Relaxed structures: I4/mcm W5Si3(100) on Fddd TiSi2(111)

2 cells of W5Si3(100) on 4 of TiSi2(111), with [001] along [1-10]; the film is strained by −1.4% and −3.4% in the plane and +1.9% along its normal. The learned potential PET-MAD placed the film on the substrate, for up to three pairs of terminations. DFT then relaxed up to 6 Å on each side of the interface, with the rest of the substrate held and the rest of the film rigid, and the same atoms of each slab alone.

The interface (100 Si, 32 Ti and 60 W atoms), relaxed in r2SCAN+rVV10:
192
Lattice="4.7565 0 0 0.0416 18.9162 0 0 0 43.2" pbc="T T F"
Si 3.594 3.969 6.894
Si 0.037 8.698 6.894
Si 1.237 13.427 6.894
Si 2.436 18.156 6.894
Si 0.135 2.034 7.473
Si 1.334 6.763 7.473
Si 2.534 11.492 7.473
Si 3.733 16.221 7.473
Ti 1.262 4.309 7.817
Ti 2.461 9.039 7.817
Ti 3.661 13.768 7.817
Ti 0.104 18.497 7.817
Ti 2.436 1.538 8.617
Ti 3.636 6.267 8.617
Ti 0.079 10.996 8.617
Ti 1.278 15.725 8.617
Si 3.681 3.755 9.229
Si 0.124 8.484 9.229
Si 1.324 13.213 9.229
Si 2.523 17.942 9.229
Si 0.089 0.939 9.959
Si 1.288 5.668 9.959
Si 2.488 10.397 9.959
Si 3.687 15.126 9.959
Si 1.218 3.168 10.231
Si 2.418 7.897 10.231
Si 3.617 12.626 10.231
Si 0.06 17.355 10.231
Si 2.374 0.414 11.205
Si 3.574 5.144 11.205
Si 4.773 9.873 11.205
Si 1.216 14.602 11.205
Ti 3.631 2.582 11.515
Ti 0.074 7.311 11.515
Ti 1.274 12.04 11.515
Ti 2.473 16.77 11.515
Ti 1.241 4.511 12.422
Ti 2.441 9.24 12.422
Ti 3.64 13.969 12.422
Ti 0.083 18.698 12.422
Si 1.262 1.989 12.746
Si 2.461 6.718 12.746
Si 3.661 11.447 12.746
Si 0.104 16.176 12.746
Si 3.64 3.903 13.675
Si 0.083 8.632 13.675
Si 1.283 13.361 13.675
Si 2.482 18.09 13.675
Si 3.578 1.402 13.956
Si 0.021 6.131 13.956
Si 1.22 10.86 13.956
Si 2.42 15.589 13.956
Si 1.2 3.315 14.885
Si 2.399 8.044 14.885
Si 3.599 12.773 14.885
Si 0.042 17.502 14.885
Ti 1.22 0.793 15.209
Ti 2.42 5.522 15.209
Ti 3.619 10.251 15.209
Ti 0.062 14.98 15.209
Ti 0.045 7.439 16.125
Ti 1.196 12.175 16.113
Ti 3.615 2.708 16.163
Ti 2.419 16.895 16.16
Si 0.079 4.91 16.432
Si 1.257 9.649 16.369
Si 2.446 14.355 16.41
Si 3.619 0.178 16.46
Si 3.597 11.647 17.32
Si 1.269 2.131 17.414
Si 2.472 6.893 17.403
Si 0.07 16.312 17.395
Si 2.364 4.444 17.578
Si 3.613 9.073 17.607
Si 4.769 13.849 17.652
Si 1.196 18.54 17.708
Si 1.13 10.912 18.436
Si 0.037 6.267 18.519
Si 2.379 15.645 18.51
Si 3.747 1.411 18.691
Ti 0.064 3.771 18.981
Ti 2.419 13.173 19.029
Ti 3.545 17.84 18.953
Ti 1.182 8.452 19.056
Si 2.445 3.149 19.595
Ti 3.367 10.422 19.634
Si 0.097 12.515 19.75
Ti 1.31 0.952 19.944
Ti 2.562 5.629 19.948
Si 3.519 7.927 20.008
Ti 4.723 15.095 19.982
Si 1.092 17.393 20.127
Si 0.316 6.259 21.044
Si 2.381 15.561 21.025
Si 3.938 18.842 21.201
Si 0.126 9.445 21.353
W 3.705 2.422 21.627
W 1.272 3.751 21.691
W 3.791 11.888 21.821
W 1.438 13.223 21.757
Si 1.319 1.321 22.546
Si 3.637 4.832 22.521
Si 1.515 10.851 22.642
Si 3.858 14.353 22.577
W 1.302 5.74 23.408
W 1.426 15.208 23.471
W 3.7 0.515 23.576
W 3.829 9.969 23.623
Si 2.561 7.839 24.028
Si 0.188 7.835 24.062
Si 0.2 17.313 24.055
Si 2.575 17.317 24.055
W 0.138 3.108 24.234
W 2.512 3.11 24.236
W 0.221 12.592 24.304
W 2.597 12.621 24.341
W 1.333 0.524 24.998
W 3.717 5.727 24.964
W 1.414 9.958 25.049
W 3.776 15.219 25.002
Si 3.713 1.542 25.919
Si 1.345 4.734 25.856
Si 3.777 10.999 25.945
Si 1.374 14.226 25.909
W 1.376 7.16 26.393
W 3.757 8.539 26.408
W 1.387 16.652 26.396
W 3.767 18.011 26.41
W 1.349 2.409 26.947
W 3.733 3.875 26.939
W 1.383 11.866 26.968
W 3.766 13.347 26.973
Si 1.354 -0.001 27.499
Si 3.748 6.274 27.489
Si 1.377 9.443 27.51
Si 3.764 15.746 27.501
W 3.735 1.019 28.387
W 1.366 5.256 28.382
W 3.756 10.477 28.387
W 1.386 14.714 28.382
Si 0.172 3.139 29.139
Si 2.551 3.139 29.139
W 0.182 7.867 29.137
W 2.559 7.864 29.14
Si 0.192 12.598 29.139
Si 2.572 12.597 29.139
W 0.203 17.325 29.137
W 2.579 17.322 29.14
W 1.353 1.018 29.89
W 3.747 5.258 29.896
W 1.374 10.476 29.89
W 3.768 14.716 29.896
Si 3.729 0.009 30.779
Si 1.369 6.265 30.779
Si 3.75 9.467 30.779
Si 1.39 15.723 30.779
W 3.739 2.42 31.299
W 1.365 3.857 31.303
W 3.76 11.878 31.299
W 1.385 13.315 31.303
W 3.751 7.216 31.906
W 1.371 8.518 31.902
W 3.772 16.674 31.906
W 1.392 17.976 31.902
Si 1.358 1.516 32.317
Si 3.746 4.758 32.318
Si 1.379 10.975 32.317
Si 3.767 14.216 32.318
W 3.734 0.491 33.269
W 1.367 5.787 33.274
W 3.755 9.949 33.269
W 1.388 15.245 33.274
W 0.174 3.136 33.943
W 2.552 3.138 33.938
W 0.195 12.595 33.943
W 2.573 12.596 33.938
Si 0.182 7.869 34.333
Si 2.561 7.867 34.326
Si 0.203 17.327 34.333
Si 2.581 17.325 34.326
W 1.361 0.6 34.665
W 3.746 5.677 34.665
W 1.382 10.058 34.665
W 3.767 15.135 34.665
Si 3.741 1.325 35.705
Si 1.371 4.944 35.709
Si 3.762 10.783 35.705
Si 1.392 14.402 35.709
W 1.365 2.51 36.368
W 3.744 3.763 36.37
W 1.386 11.969 36.368
W 3.765 13.221 36.37

The strained slab of I4/mcm W5Si3(100) alone (36 Si and 60 W atoms), relaxed in r2SCAN+rVV10:
96
Lattice="4.7565 0 0 0.0416 18.9162 0 0 0 28" pbc="T T F"
W 3.746 2.463 6.764
W 1.369 3.834 6.764
W 3.766 11.921 6.764
W 1.39 13.292 6.764
Si 1.366 1.341 7.299
Si 3.749 4.956 7.299
Si 1.386 10.799 7.299
Si 3.77 14.414 7.299
W 3.741 0.585 8.458
W 1.374 5.712 8.456
W 3.761 10.043 8.458
W 1.395 15.171 8.456
Si 0.19 7.878 8.852
Si 2.568 7.878 8.851
Si 0.21 17.336 8.852
Si 2.589 17.336 8.851
W 0.179 3.148 9.138
W 2.558 3.149 9.14
W 0.2 12.607 9.138
W 2.578 12.607 9.14
W 1.363 0.537 9.839
W 3.752 5.761 9.838
W 1.384 9.995 9.839
W 3.773 15.219 9.838
Si 3.745 1.549 10.797
Si 1.37 4.749 10.795
Si 3.766 11.007 10.797
Si 1.391 14.207 10.795
W 1.376 7.204 11.236
W 3.759 8.552 11.238
W 1.397 16.662 11.236
W 3.78 18.01 11.238
W 1.367 2.407 11.812
W 3.748 3.892 11.812
W 1.388 11.865 11.812
W 3.769 13.35 11.812
Si 1.362 0.001 12.357
Si 3.754 6.296 12.358
Si 1.383 9.46 12.357
Si 3.775 15.754 12.358
W 3.742 1.031 13.248
W 1.373 5.268 13.244
W 3.763 10.489 13.248
W 1.394 14.726 13.244
Si 0.179 3.151 14
Si 2.558 3.151 14.001
W 0.19 7.879 13.998
W 2.566 7.876 14.001
Si 0.2 12.61 14
Si 2.579 12.609 14.001
W 0.211 17.337 13.998
W 2.587 17.334 14.001
W 1.361 1.03 14.752
W 3.754 5.27 14.758
W 1.382 10.488 14.752
W 3.775 14.728 14.758
Si 3.737 0.021 15.64
Si 1.377 6.277 15.641
Si 3.758 9.479 15.64
Si 1.397 15.735 15.641
W 3.747 2.432 16.161
W 1.372 3.869 16.165
W 3.767 11.89 16.161
W 1.393 13.327 16.165
W 3.759 7.228 16.768
W 1.379 8.53 16.764
W 3.78 16.686 16.768
W 1.4 17.988 16.764
Si 1.365 1.528 17.178
Si 3.753 4.77 17.18
Si 1.386 10.986 17.178
Si 3.774 14.228 17.18
W 3.742 0.503 18.13
W 1.375 5.799 18.136
W 3.763 9.961 18.13
W 1.396 15.257 18.136
W 0.181 3.148 18.804
W 2.56 3.15 18.8
W 0.202 12.607 18.804
W 2.58 12.608 18.8
Si 0.19 7.881 19.194
Si 2.568 7.879 19.188
Si 0.211 17.339 19.194
Si 2.589 17.337 19.188
W 1.368 0.612 19.527
W 3.753 5.689 19.527
W 1.389 10.07 19.527
W 3.774 15.147 19.527
Si 3.749 1.337 20.566
Si 1.379 4.956 20.571
Si 3.769 10.795 20.566
Si 1.4 14.414 20.571
W 1.373 2.522 21.23
W 3.752 3.775 21.232
W 1.393 11.98 21.23
W 3.773 13.233 21.232
